Relaxed point defects in Pd15Y3Bi2 (P4/mmm)

Each is one defect in a periodic cell, named by the atoms that it adds and removes. Nearby atoms may have rearranged, and its site needn't be the most stable one. Unless it was free, the lattice is the bulk crystal's, which may come from another functional.

One interstitial H atom (Bi8HPd60Y12), relaxed in r2SCAN with the lattice free:
81
Lattice="8.1927 -0.0009 -0.0006 8.1918 8.1918 -0.0012 20.4781 20.4781 20.5154" pbc="T T T"
Y 6.15 2.027 0.002
Y 10.219 6.151 0.002
Y 14.348 6.156 0.007
Pd 12.261 4.069 0.054
Pd 6.146 4.092 2.049
Pd 10.228 4.089 2.049
Pd 12.283 6.146 2.049
Pd 12.28 10.229 2.049
Pd 8.186 6.139 2.056
Pd 10.233 8.187 2.053
Pd 14.33 8.187 2.056
Pd 16.378 10.233 2.052
Y 10.237 6.14 4.059
Y 14.33 6.138 4.062
Pd 12.284 8.188 4.147
Pd 16.379 8.186 4.145
Y 14.331 10.237 4.059
Y 18.428 10.235 4.057
Pd 16.379 12.284 4.146
Pd 20.476 12.284 4.137
Pd 10.235 8.188 6.165
Pd 14.331 8.188 6.163
Pd 12.283 10.238 6.162
Pd 16.379 10.235 6.164
Pd 14.328 12.283 6.165
Pd 18.429 12.283 6.162
Pd 16.379 14.332 6.163
Pd 20.475 14.328 6.164
Bi 14.33 10.235 8.156
Bi 18.427 10.235 8.154
Bi 18.426 14.331 8.155
Bi 22.523 14.331 8.155
Pd 16.38 12.285 8.253
Pd 20.474 12.282 8.26
Pd 20.476 16.38 8.252
Pd 24.569 16.377 8.256
Pd 12.282 10.234 10.248
Pd 16.379 10.235 10.243
Pd 14.332 12.283 10.243
Pd 18.426 12.283 10.247
Pd 16.379 14.331 10.246
Pd 20.475 14.333 10.243
Pd 18.427 16.38 10.242
Pd 22.522 16.379 10.245
Pd 16.376 12.283 12.239
Pd 20.477 12.285 12.232
Pd 20.474 16.377 12.238
Pd 24.573 16.38 12.235
Bi 18.426 14.333 12.329
Bi 22.523 14.331 12.328
Bi 22.524 18.426 12.328
Bi 26.616 18.424 12.328
Pd 16.376 14.332 14.329
Pd 20.477 14.329 14.325
Pd 18.428 16.378 14.33
Pd 22.524 16.377 14.328
Pd 20.474 18.427 14.318
Pd 24.569 18.428 14.33
Pd 22.521 20.477 14.325
Pd 26.619 20.475 14.317
Pd 20.472 16.374 16.344
Pd 24.571 16.378 16.331
Pd 24.566 20.473 16.343
Pd 28.668 20.476 16.345
Y 22.504 18.426 16.417
Y 26.631 18.439 16.414
Y 26.617 22.505 16.417
Y 30.712 22.52 16.432
Pd 20.475 18.436 18.446
Pd 24.552 18.493 18.424
Pd 22.516 20.475 18.444
Pd 26.627 20.475 18.445
Pd 24.57 22.499 18.447
Pd 28.666 22.516 18.444
Pd 26.685 24.553 18.423
Pd 30.69 24.57 18.446
H 33.284 25.091 18.981
Pd 24.569 20.474 20.512
Pd 28.665 20.473 20.506
Y 30.697 22.505 20.508
Pd 28.666 24.569 20.512
